Relaxed structures: Fm-3m Pd(111) on C2/m CuNbO3(021)

12 cells of Pd(111) on 1 of CuNbO3(021), with [11-2] along [1-12]; the film is strained by −0.4% and −4.9% in the plane and +2.8% along its normal. The learned potential PET-MAD placed the film on the substrate, for up to three pairs of terminations. DFT then relaxed up to 6 Å on each side of the interface, with the rest of the substrate held and the rest of the film rigid, and the same atoms of each slab alone.

The interface (Cu28Nb28O84Pd72), relaxed in r2SCAN+rVV10:
212
Lattice="9.0895 0 0 -4.417 8.2236 0 0 0 51.2" pbc="T T F"
O -1.269 3.299 6.781
O 4.749 2.511 7.044
O 2.204 0.857 7.388
Cu 8.178 1.591 7.47
Cu 5.404 0.882 7.659
O -2.238 6.21 7.827
O 4.288 8.059 8.018
Nb -1.407 4.525 8.11
O 3.634 5.245 8.23
O 1.595 7.497 8.31
Nb 4.434 3.556 8.466
Nb -2.872 7.988 8.529
O 0.232 4.67 8.871
O 6.231 3.745 9.227
Nb 3.035 6.884 9.2
Cu 0.566 2.957 9.409
O 3.445 2.561 9.604
Cu 6.821 2.005 9.711
O -1.31 7.978 9.917
O 1.011 1.261 9.978
O 4.927 7.025 10.306
O 7.333 0.363 10.413
O 2.406 5.823 10.77
Cu -0.698 6.459 10.809
Nb 3.016 1.336 11.119
Cu 5.609 5.618 11.239
Nb -0.176 0.466 11.547
O -0.08 4.903 11.637
O 2.255 3.08 11.814
O 4.619 1.316 11.956
O 6.198 4.105 12.034
O -0.6 2.197 12.173
O 1.749 0.437 12.288
Nb 1.827 4.814 12.282
Cu 0.687 7.962 12.691
Nb -1.312 3.885 12.866
O 3.932 7.612 12.973
Cu -1.975 7.111 13.056
O 3.426 4.923 13.487
O 1.369 6.482 13.528
O 0.699 4.045 13.921
O -1.359 5.605 13.962
Cu 4.043 3.417 14.393
O 7.224 2.916 14.476
Nb 3.38 6.643 14.583
Cu 1.381 2.566 14.758
O 4.736 1.867 15.16
Nb 0.241 5.715 15.167
O 7.084 0.107 15.275
O 1.931 1.037 15.538
O 4.928 6.494 15.48
O -0.225 7.423 15.743
Nb 6.618 1.816 15.851
O 2.123 5.664 15.858
Cu 5.478 4.965 16.261
Nb 3.479 0.888 16.435
O -0.365 4.615 16.542
Cu 2.816 4.114 16.625
O -0.872 1.926 17.056
O 6.16 3.485 17.097
O 5.49 1.048 17.49
O 3.433 2.607 17.532
Cu 8.834 0.42 17.963
O -1.49 8.142 18.045
Nb -0.918 3.646 18.152
Cu 1.755 7.792 18.327
Nb 5.032 2.717 18.736
O 5.11 7.093 18.73
O -1.631 5.334 18.845
O 0.63 3.496 19.05
O 2.306 6.263 19.107
O 4.567 4.426 19.312
O 6.915 2.666 19.427
Nb -2.097 7.043 19.42
Cu 1.18 1.968 19.83
Nb 3.854 6.114 20.004
O 4.426 1.618 20.112
Cu 7.608 1.117 20.194
O -0.497 7.152 20.625
O 1.862 0.488 20.666
O -3.224 6.275 21.059
O 3.807 7.834 21.101
Cu 0.12 5.646 21.532
O 3.301 5.145 21.614
Nb 3.873 0.649 21.722
Cu -2.543 4.795 21.896
O 0.812 4.096 22.299
Nb -3.682 7.944 22.306
O 3.161 2.337 22.414
O 5.421 0.499 22.619
O 7.098 3.266 22.676
O 0.269 1.429 22.881
Nb 2.695 4.045 22.989
O -1.8 7.893 22.996
Cu 1.555 7.194 23.399
Nb -0.444 3.117 23.574
O 4.801 6.844 23.681
Cu -1.107 6.343 23.763
O 4.295 4.155 24.194
O 2.237 5.714 24.236
O 1.567 3.277 24.629
O -0.491 4.837 24.67
Cu 4.911 2.649 25.101
O -0.997 2.148 25.184
Nb 4.248 5.875 25.291
Cu 2.249 1.798 25.465
O 5.604 1.099 25.868
Nb 1.101 4.94 25.889
O 3.571 7.576 26.04
O 2.746 0.177 26.075
O 5.821 5.689 26.128
O 0.698 6.684 26.348
Nb 7.5 1.076 26.602
O 2.996 4.872 26.552
Nb 4.285 0.146 27.004
Cu 6.319 4.178 26.964
Cu 3.617 3.285 27.302
O 0.446 3.942 27.348
O 7 2.735 27.832
O -0.077 1.163 27.862
O 6.287 0.265 28.216
O 4.152 1.742 28.195
O -0.706 7.167 28.475
Cu -4.002 7.717 28.523
Nb -0.196 2.988 28.943
Cu 2.383 6.879 28.926
O 5.686 6.012 29.068
Nb 5.735 1.826 29.507
O 2.677 5.179 29.493
O 1.289 2.549 29.843
Nb -1.667 6.285 29.752
O -0.799 4.603 29.85
O 5.146 3.581 30.061
O 7.618 1.933 30.183
Nb 4.137 5.145 30.543
Cu 1.958 1.092 30.687
Cu 8.325 0.334 30.79
O 5.116 0.841 30.843
O -1.747 7.645 31.002
O 4.595 6.904 31.126
Pd -1.753 5.084 32.817
Pd 2.777 5.078 32.827
Pd 5.006 0.982 32.931
Pd 2.743 2.374 32.904
Pd 7.292 2.36 32.904
Pd 0.485 3.723 32.913
Pd 5.04 3.733 32.862
Pd 0.546 6.421 32.942
Pd 0.463 1.016 33.024
Pd 5.083 6.476 33.098
Pd -1.689 7.818 33.059
Pd 2.81 7.823 33.054
Pd 4.294 2.336 35.208
Pd 2.029 3.71 35.235
Pd 6.576 3.725 35.2
Pd -0.218 5.089 35.235
Pd 2.013 0.978 35.298
Pd 6.557 0.991 35.284
Pd -0.262 2.365 35.282
Pd 4.319 5.06 35.262
Pd -2.458 6.441 35.292
Pd 2.096 6.441 35.274
Pd -0.135 7.822 35.282
Pd 4.387 7.844 35.361
Pd 5.847 2.347 37.543
Pd 3.593 3.696 37.549
Pd 3.566 0.971 37.563
Pd 8.096 0.974 37.6
Pd 1.3 2.338 37.572
Pd -0.955 3.716 37.552
Pd 1.344 5.069 37.556
Pd 5.89 5.072 37.562
Pd -0.9 6.446 37.566
Pd 3.641 6.434 37.579
Pd -3.146 7.818 37.597
Pd 1.396 7.818 37.579
Pd 0.571 0.968 39.869
Pd 5.115 0.968 39.869
Pd 2.864 2.338 39.869
Pd 7.409 2.338 39.869
Pd 0.613 3.709 39.869
Pd 5.158 3.709 39.869
Pd -1.638 5.08 39.869
Pd 2.907 5.08 39.869
Pd 0.656 6.45 39.869
Pd 5.2 6.45 39.869
Pd -1.595 7.821 39.869
Pd 2.949 7.821 39.869
Pd 2.169 0.99 42.153
Pd 6.714 0.99 42.153
Pd -0.082 2.36 42.153
Pd 4.463 2.36 42.153
Pd 2.212 3.731 42.153
Pd 6.756 3.731 42.153
Pd -0.04 5.101 42.153
Pd 4.505 5.101 42.153
Pd -2.291 6.472 42.153
Pd 2.254 6.472 42.153
Pd 0.003 7.843 42.153
Pd 4.548 7.843 42.153
Pd 3.77 1.016 44.469
Pd 8.314 1.016 44.469
Pd 1.518 2.386 44.469
Pd 6.063 2.386 44.469
Pd -0.733 3.757 44.469
Pd 3.812 3.757 44.469
Pd 1.561 5.128 44.469
Pd 6.106 5.128 44.469
Pd -0.69 6.498 44.469
Pd 3.855 6.498 44.469
Pd -2.941 7.869 44.469
Pd 1.604 7.869 44.469

The strained slab of Fm-3m Pd(111) alone (Pd72), relaxed in r2SCAN+rVV10:
72
Lattice="9.0895 0 0 -4.417 8.2236 0 0 0 25.6" pbc="T T F"
Pd 0.371 0.968 7.049
Pd 4.916 0.969 7.044
Pd 2.664 2.34 7.045
Pd 7.209 2.34 7.044
Pd 0.413 3.71 7.046
Pd 4.958 3.711 7.044
Pd -1.838 5.081 7.043
Pd 2.707 5.081 7.046
Pd 0.456 6.451 7.045
Pd 5.001 6.452 7.045
Pd -1.795 7.823 7.044
Pd 2.749 7.822 7.047
Pd 1.971 0.993 9.355
Pd 6.516 0.993 9.354
Pd -0.281 2.363 9.355
Pd 4.265 2.363 9.353
Pd 2.013 3.733 9.354
Pd 6.558 3.734 9.352
Pd -0.238 5.105 9.354
Pd 4.307 5.104 9.353
Pd -2.488 6.476 9.352
Pd 2.056 6.474 9.355
Pd -0.194 7.846 9.353
Pd 4.349 7.845 9.356
Pd 3.566 1.004 11.649
Pd 1.315 2.374 11.65
Pd 5.86 2.374 11.649
Pd -0.936 3.745 11.649
Pd 3.609 3.744 11.649
Pd 1.357 5.115 11.65
Pd 5.902 5.115 11.649
Pd -0.893 6.486 11.649
Pd -3.144 7.856 11.65
Pd 1.4 7.857 11.649
Pd 8.111 1.003 11.65
Pd 3.651 6.485 11.65
Pd 0.602 1.015 13.945
Pd 5.147 1.015 13.945
Pd 2.896 2.385 13.945
Pd 7.441 2.385 13.945
Pd 0.645 3.756 13.945
Pd 5.19 3.756 13.945
Pd -1.606 5.127 13.945
Pd 2.939 5.127 13.945
Pd 0.688 6.497 13.945
Pd 5.232 6.497 13.945
Pd -1.564 7.868 13.945
Pd 2.981 7.868 13.945
Pd 2.201 1.036 16.229
Pd 6.746 1.036 16.229
Pd -0.05 2.407 16.229
Pd 4.495 2.407 16.229
Pd 2.243 3.778 16.229
Pd 6.788 3.778 16.229
Pd -0.008 5.148 16.229
Pd 4.537 5.148 16.229
Pd -2.259 6.519 16.229
Pd 2.286 6.519 16.229
Pd 0.035 7.889 16.229
Pd 4.58 7.889 16.229
Pd 3.802 1.063 18.545
Pd 8.346 1.063 18.545
Pd 1.55 2.433 18.545
Pd 6.095 2.433 18.545
Pd -0.701 3.804 18.545
Pd 3.844 3.804 18.545
Pd 1.593 5.175 18.545
Pd 6.138 5.175 18.545
Pd -0.658 6.545 18.545
Pd 3.887 6.545 18.545
Pd -2.909 7.916 18.545
Pd 1.636 7.916 18.545
